Relaxed surfaces of Hf3Ni3Sb4 (I-43d)

Miller indices refer to the conventional cell with roughly a = 9.0 Å. A slab's termination, or an adsorbate's site, needn't be the most stable one. Unless it was free, the lattice is the bulk crystal's, which may come from another functional.

A (110) slab (12 Hf, 12 Ni and 16 Sb atoms), relaxed in r2SCAN:
40
Lattice="7.8334 0 0 -2.6111 7.3854 0 0 0 27.7918" pbc="T T F"
Sb 4.6 3.554 7.523
Sb 0.716 1.221 8.24
Ni -0.932 3.297 8.444
Hf 1.884 3.951 8.696
Ni 3.199 1.855 9.19
Hf -1.823 5.735 9.187
Sb 1.01 6.769 9.409
Ni 3.343 5.888 9.839
Hf 5.856 1.385 9.921
Sb -0.067 3.659 10.744
Sb 3.986 3.642 10.77
Hf 2.004 1.344 11.422
Ni -0.557 6.025 11.459
Sb 4.85 6.767 11.703
Hf 1.995 5.491 12.242
Ni -0.631 1.803 12.311
Sb 4.819 1.181 12.848
Ni 3.302 3.164 13.135
Hf 5.911 4.114 13.105
Sb 0.921 3.007 13.889
Sb -0.384 6.7 13.903
Hf 7.217 0.422 14.687
Ni 1.996 6.857 14.656
Sb 3.513 4.874 14.944
Hf 3.301 1.799 15.55
Ni -1.937 5.496 15.48
Sb 6.155 3.074 16.089
Ni 0.749 2.332 16.333
Hf 0.698 5.037 16.37
Sb 2.681 7.335 17.022
Sb -1.372 7.352 17.048
Hf 4.551 5.077 17.871
Ni 4.648 2.196 17.953
Sb 2.316 3.076 18.383
Hf -0.517 2.042 18.605
Ni 1.893 5.547 18.602
Hf 3.19 0.258 19.096
Ni -2.237 6.99 19.348
Sb -0.589 4.914 19.551
Sb 3.295 7.247 20.269

A (110) slab (12 Hf, 12 Ni and 16 Sb atoms), relaxed in r2SCAN with the first 15 atoms held:
40
Lattice="7.8334 0 0 -2.6111 7.3854 0 0 0 27.2388" pbc="T T F"
Sb -0.427 4.935 11.251
Hf 3.264 0.462 11.497
Ni -1.958 6.924 11.497
Sb 4.795 3.054 12.297
Sb 3.49 6.747 12.297
Ni -0.653 3.231 13.096
Hf 1.958 4.154 13.096
Sb 0.879 1.242 13.343
Ni 3.264 1.846 13.896
Hf -1.958 5.539 13.896
Sb 0.879 6.782 14.449
Hf 5.875 1.385 14.695
Ni 3.264 6.001 14.695
Sb -0.025 3.693 15.495
Sb 3.892 3.693 15.495
Sb 5.959 2.975 7.734
Ni 5.631 5.432 7.8
Hf 3.239 1.691 7.912
Ni 0.644 2.577 8.334
Hf 0.237 5.029 8.558
Sb 2.521 7.035 8.803
Sb 1.064 0.124 8.937
Ni 4.62 2.166 9.883
Hf 4.605 5.02 10.002
Sb 2.198 3.111 10.196
Hf 7.144 1.875 10.651
Ni 1.949 5.53 10.73
Ni -0.599 6.015 16.347
Hf 2.008 1.434 16.387
Sb 4.869 6.801 16.358
Ni 7.178 1.817 16.991
Hf 2.013 5.557 17.141
Hf 5.878 4.144 17.81
Sb 4.789 1.376 17.86
Ni 3.075 3.348 17.886
Sb 0.751 2.807 18.91
Sb -0.265 6.45 18.898
Hf 7.442 0.092 19.03
Ni 2.258 6.763 19.296
Sb 3.789 4.879 19.805

A (211) slab (18 Hf, 18 Ni and 24 Sb atoms), relaxed in r2SCAN with the first 20 atoms held:
60
Lattice="7.8334 0 0 0 12.7918 0 0 0 25.2971" pbc="T T F"
Sb 7.406 1.046 11.193
Sb 3.49 5.35 11.193
Hf 4.569 2.398 11.335
Hf 0.653 3.997 11.335
Ni 1.958 1.599 11.797
Ni 5.875 4.797 11.797
Hf 1.958 7.995 11.797
Hf 5.875 11.193 11.797
Ni 7.181 8.794 12.258
Ni 3.264 10.393 12.258
Sb 3.49 0 13.004
Sb 7.406 6.396 13.004
Sb 4.795 8.548 13.039
Sb 0.879 10.64 13.039
Ni 5.875 0.799 13.181
Ni 1.958 5.596 13.181
Sb 2.587 3.198 13.643
Sb 6.503 3.198 13.643
Hf 0.653 0.799 14.104
Hf 4.569 5.596 14.104
Sb 4.63 7.384 7.303
Sb 0.713 11.804 7.303
Hf 1.899 9.038 7.955
Hf 5.816 10.15 7.955
Sb 4.89 0.067 8.244
Sb 0.973 6.329 8.244
Ni 6.975 7.967 8.225
Ni 3.058 11.221 8.225
Hf 7.357 1.555 8.464
Hf 3.44 4.841 8.464
Ni 4.727 2.423 8.798
Ni 0.81 3.973 8.798
Sb 2.313 2.088 9.235
Sb 6.23 4.308 9.235
Ni 3.144 7.276 9.508
Ni 7.061 11.911 9.508
Sb 7.78 9.525 10.001
Sb 3.863 9.663 10.001
Hf 5.745 7.209 10.352
Hf 1.828 11.979 10.352
Sb 2.205 7.484 14.793
Sb 6.122 11.704 14.793
Hf 7.126 8.794 15.025
Hf 3.209 10.394 15.025
Hf 4.554 1.619 15.467
Hf 0.638 4.777 15.467
Ni 4.635 8.009 15.497
Ni 0.718 11.179 15.497
Ni 1.852 2.362 15.852
Ni 5.768 4.034 15.852
Ni 0.696 7.168 16.699
Ni 4.613 12.02 16.699
Sb 2.254 0.069 16.826
Sb 6.171 6.327 16.826
Sb 7.291 2.254 16.929
Sb 3.374 4.142 16.929
Hf 3.312 6.959 17.37
Hf 7.229 12.228 17.37
Sb 0.736 9.556 17.559
Sb 4.653 9.632 17.559

A (211) slab (18 Hf, 18 Ni and 24 Sb atoms), relaxed in r2SCAN with the first 20 atoms held:
60
Lattice="7.8334 0 0 0 12.7918 0 0 0 25.2971" pbc="T T F"
Sb 7.406 1.046 11.193
Sb 3.49 5.35 11.193
Hf 4.569 2.398 11.335
Hf 0.653 3.997 11.335
Ni 1.958 1.599 11.797
Ni 5.875 4.797 11.797
Hf 1.958 7.995 11.797
Hf 5.875 11.193 11.797
Ni 7.181 8.794 12.258
Ni 3.264 10.393 12.258
Sb 3.49 0 13.004
Sb 7.406 6.396 13.004
Sb 4.795 8.548 13.039
Sb 0.879 10.64 13.039
Ni 5.875 0.799 13.181
Ni 1.958 5.596 13.181
Sb 2.587 3.198 13.643
Sb 6.503 3.198 13.643
Hf 0.653 0.799 14.104
Hf 4.569 5.596 14.104
Sb 4.62 7.385 7.303
Sb 0.704 11.803 7.303
Hf 1.905 9.026 7.949
Hf 5.821 10.162 7.949
Ni 6.965 7.984 8.218
Ni 3.048 11.203 8.218
Sb 4.866 0.057 8.345
Sb 0.949 6.338 8.345
Hf 7.339 1.561 8.463
Hf 3.422 4.835 8.463
Ni 4.711 2.432 8.793
Ni 0.795 3.964 8.793
Sb 2.301 2.089 9.232
Sb 6.217 4.307 9.232
Ni 3.145 7.275 9.516
Ni 7.062 11.913 9.516
Sb 7.783 9.531 10.001
Sb 3.866 9.657 10.001
Hf 5.751 7.203 10.35
Hf 1.835 11.985 10.35
Sb 2.209 7.481 14.795
Sb 6.126 11.707 14.795
Hf 7.144 8.788 15.035
Hf 3.227 10.4 15.035
Hf 4.541 1.625 15.454
Hf 0.624 4.771 15.454
Ni 4.641 8.017 15.498
Ni 0.724 11.17 15.498
Ni 1.834 2.369 15.854
Ni 5.751 4.027 15.854
Ni 0.695 7.155 16.698
Ni 4.611 12.033 16.698
Sb 2.25 0.072 16.82
Sb 6.167 6.324 16.82
Sb 7.271 2.242 16.937
Sb 3.354 4.154 16.937
Hf 3.326 6.982 17.372
Hf 7.242 12.206 17.372
Sb 0.777 9.547 17.563
Sb 4.694 9.641 17.563

A (321) slab (30 Hf, 30 Ni and 40 Sb atoms), relaxed in r2SCAN with the first 42 atoms held:
100
Lattice="7.8334 0 0 -2.6111 19.5399 0 0 0 28.389" pbc="T T F"
Ni 5.875 10.991 11.824
Hf 1.958 18.319 11.824
Sb 2.184 4.63 12.335
Hf 0.653 1.919 12.428
Ni -0.653 19.016 12.428
Ni 5.875 1.047 12.73
Hf -0.653 5.932 12.73
Hf 0.653 10.817 12.73
Sb -1.33 13.259 12.73
Sb 2.587 13.259 12.73
Ni 1.958 15.702 12.73
Sb -0.427 16.52 12.707
Ni 4.569 5.059 13.032
Hf 3.264 7.502 13.032
Sb 6.101 8.857 13.148
Sb 4.795 18.627 13.148
Sb 3.49 1.141 13.544
Ni 0.653 8.2 13.637
Hf 4.569 15.527 13.637
Sb 6.101 3.261 13.916
Ni 0.653 4.013 14.241
Hf 4.569 11.34 14.241
Ni 1.958 12.038 14.845
Hf 0.653 14.48 14.845
Sb 2.184 17.192 14.752
Hf 3.264 3.838 15.148
Sb 1.281 6.281 15.148
Sb 5.198 6.281 15.148
Ni 4.569 8.723 15.148
Sb 2.184 9.542 15.125
Ni 5.875 13.608 15.148
Hf -0.653 18.493 15.148
Hf 5.875 0.523 15.45
Ni 4.569 17.621 15.45
Sb 0.879 1.878 15.566
Sb -0.427 11.648 15.566
Sb 3.49 13.702 15.961
Ni 3.264 1.221 16.054
Hf -0.653 8.549 16.054
Sb -1.733 15.822 16.334
Hf 7.181 4.362 16.658
Ni 0.653 16.574 16.658
Sb 4.597 18.768 7.366
Sb 3.276 3.317 8.112
Hf 4.451 0.196 8.273
Hf 0.703 1.675 8.44
Ni -0.889 18.92 8.353
Ni 5.589 2.404 8.812
Sb 0.722 16.966 8.852
Ni 3.129 17.991 9.525
Sb -0.46 4.029 9.659
Hf 2.068 5.6 9.744
Sb -0.633 11.571 9.654
Ni -0.543 6.401 10.227
Sb 2.577 0.604 10.372
Sb 6.517 0.687 10.353
Ni 1.903 3.043 10.366
Hf 5.985 8.873 10.361
Hf -2.047 17.712 10.36
Ni 3.378 7.977 10.524
Sb 4.866 6.037 10.599
Hf 4.697 13.034 10.562
Sb 3.469 15.749 10.559
Ni 1.628 12.172 10.695
Hf 0.571 14.57 10.699
Sb 3.456 10.4 10.935
Sb 0.953 8.172 11.005
Hf 4.541 2.975 11.084
Ni -1.981 15.199 11.23
Sb 4.807 10.281 17.13
Ni 4.453 5.046 17.177
Hf 3.255 7.456 17.24
Ni 0.534 6.666 17.473
Hf 1.909 11.5 17.525
Sb 1.205 18.817 17.547
Sb 5.24 18.824 17.518
Ni 7.193 1.701 17.602
Hf 3.297 16.395 17.618
Sb 4.849 2.626 17.68
Hf 5.882 13.126 17.846
Ni -0.595 10.673 17.885
Sb 0.906 14.443 17.897
Sb 2.062 4.693 18.203
Hf 2.014 1.737 18.287
Ni 3.31 13.728 18.523
Sb 5.993 6.544 18.575
Sb 0.989 8.738 18.828
Ni 3.354 9.616 18.991
Hf -0.768 16.926 19.036
Hf 5.77 0.267 19.355
Hf 6.001 9.194 19.504
Ni 4.424 17.596 19.56
Ni -0.628 14.355 19.834
Ni 0.31 19.216 19.834
Sb -0.277 11.836 20.201
Sb 4.839 15.131 20.154
Sb 2.906 11.767 20.299
Hf 1.938 14.543 20.53
Sb 0.637 0.168 20.63
Sb 1.964 17.413 20.724

A (310) slab (24 Hf, 24 Ni and 32 Sb atoms), relaxed in r2SCAN with the first 32 atoms held:
80
Lattice="9.0452 0 0 -4.5226 14.3017 0 0 0 26.194" pbc="T T F"
Hf -2.261 7.508 11.433
Hf 0 11.084 11.433
Sb 0.74 1.925 11.543
Sb 3.783 6.683 11.57
Sb 1.522 13.834 11.57
Hf 1.131 5.006 11.791
Ni 5.653 5.006 11.791
Sb 3.783 3.328 12.011
Sb 0.74 8.086 12.038
Sb -3.001 10.479 12.011
Hf 6.784 2.503 12.148
Hf 4.523 13.229 12.148
Ni 4.523 1.073 12.863
Ni 2.261 11.799 12.863
Sb -1.522 13.366 12.973
Ni -1.131 9.296 13.221
Hf 3.392 9.296 13.221
Sb -1.522 5.226 13.468
Ni 0 3.218 13.578
Ni 2.261 6.793 13.578
Hf 2.261 1.788 14.293
Hf 4.523 5.363 14.293
Sb 8.306 0.962 14.43
Sb 6.044 8.113 14.43
Sb 0.74 10.506 14.404
Ni -3.392 13.587 14.651
Hf 1.131 13.587 14.651
Sb 5.262 2.366 14.898
Sb 1.522 4.758 14.871
Sb 3.783 11.909 14.871
Hf 0 7.508 15.008
Hf -2.261 11.084 15.008
Sb 6.891 1.408 7.749
Ni 3.11 6.634 7.723
Sb 3.475 2.52 7.846
Ni 6.177 3.9 8.027
Hf -1.737 6.199 7.956
Sb 5.041 8.042 8.215
Ni 4.706 0.373 8.323
Sb 1.221 5.25 8.422
Sb -0.691 12.357 8.546
Hf 0.282 2.42 8.705
Sb -0.714 8.904 8.77
Hf 2.199 13.085 8.958
Sb -3.872 13.719 9.007
Hf -3.13 10.737 9.127
Ni 1.065 10.608 9.18
Hf 4.306 5.024 9.272
Hf 2.137 8.076 9.516
Ni 2.249 3.352 9.992
Ni -0.185 6.682 10.059
Sb 7.422 4.516 10.15
Hf 3.241 0.694 10.313
Ni 7.888 0.775 10.321
Sb 3.09 10.816 10.543
Ni 4.633 8.86 10.678
Ni -2.257 12.532 10.685
Ni 4.581 9.714 15.686
Ni 6.731 6.072 15.775
Sb 3.088 7.71 15.917
Ni 3.315 3.508 16.145
Hf 7.857 3.689 16.06
Ni 0.009 11.896 16.296
Sb -1.693 13.672 16.439
Ni 6.825 1.139 16.496
Hf 2.16 10.47 16.906
Hf 4.402 13.713 17.083
Ni 1.041 7.978 17.228
Hf 5.998 8.21 17.332
Sb 5.029 5.015 17.419
Hf 4.389 1.505 17.517
Hf 1.989 5.426 17.52
Sb -0.684 9.791 17.596
Sb -0.796 6.391 17.913
Sb 1.519 13.365 17.853
Sb 4.836 10.826 18.058
Ni -0.145 4.035 18.276
Ni 1.767 0.356 18.398
Sb 1.917 2.741 18.508
Sb 6.739 2.759 18.641

A (111) slab (24 Hf, 24 Ni and 32 Sb atoms), relaxed in r2SCAN with the first 33 atoms held:
80
Lattice="12.7918 0 0 6.3959 11.0781 0 0 0 24.7671" pbc="T T F"
Sb 10.64 4.935 10.337
Sb 15.99 6.747 10.337
Sb 11.746 10.474 10.337
Sb 6.396 3.693 10.739
Ni 13.591 2.308 11.417
Hf 13.591 5.077 11.417
Hf 10.393 7.847 11.417
Ni 7.995 9.232 11.417
Hf 14.391 9.232 11.417
Ni 16.789 10.616 11.417
Sb 8.548 1.242 11.642
Sb 3.198 3.054 11.642
Sb 7.442 6.782 11.642
Sb 0 0 12.045
Hf 5.596 1.385 12.722
Hf 8.794 4.154 12.722
Hf 4.797 5.539 12.722
Ni 11.193 5.539 12.722
Ni 15.19 6.924 12.722
Ni 11.992 9.693 12.722
Sb 11.746 3.089 12.948
Sb 17.036 8.628 12.948
Sb 9.594 10.439 12.948
Sb 12.792 7.385 13.35
Hf 10.393 0.462 14.028
Hf 1.599 1.846 14.028
Ni 7.995 1.846 14.028
Ni 3.997 3.231 14.028
Ni 7.195 6.001 14.028
Hf 7.195 8.77 14.028
Sb 14.944 4.935 14.254
Sb 9.594 6.747 14.254
Sb 13.838 10.474 14.254
Sb 4.474 1.536 7.554
Sb 9.224 3.106 7.554
Sb 5.49 6.436 7.554
Ni 11.707 2.354 7.703
Ni 17.691 8.961 7.703
Ni 8.977 10.841 7.703
Sb 0 0 7.809
Hf 11.844 4.891 7.891
Hf 15.426 7.812 7.891
Hf 11.105 9.453 7.891
Ni 14.335 5.487 8.816
Ni 10.376 6.998 8.816
Ni 13.664 9.671 8.816
Hf 7.23 1.273 8.912
Sb 13.868 3.02 8.897
Hf 3.883 4.181 8.912
Hf 8.075 5.625 8.912
Sb 8.473 8.636 8.897
Sb 16.035 10.5 8.897
Sb 12.792 7.385 9.249
Hf 2.392 0.496 10.04
Hf 11.166 1.824 10.04
Hf 5.629 8.759 10.04
Ni 4.82 1.817 10.129
Ni 8.808 3.266 10.129
Ni 5.56 5.995 10.129
Sb 6.396 3.693 14.748
Ni 12.107 2.354 15.348
Hf 12.15 5.086 15.31
Hf 15.104 7.979 15.31
Hf 11.122 9.091 15.31
Ni 17.492 9.308 15.348
Ni 8.777 10.494 15.348
Sb 0 0 15.841
Sb 4.252 1.173 15.85
Sb 9.65 3.096 15.85
Sb 5.286 6.809 15.85
Hf 7.415 1.256 16.376
Hf 3.776 4.029 16.376
Hf 7.997 5.794 16.376
Ni 14.468 5.731 16.515
Ni 10.521 6.761 16.515
Ni 13.386 9.664 16.515
Sb 13.874 3.214 17.027
Sb 8.638 8.534 17.027
Sb 15.864 10.408 17.027
Sb 12.792 7.385 17.368
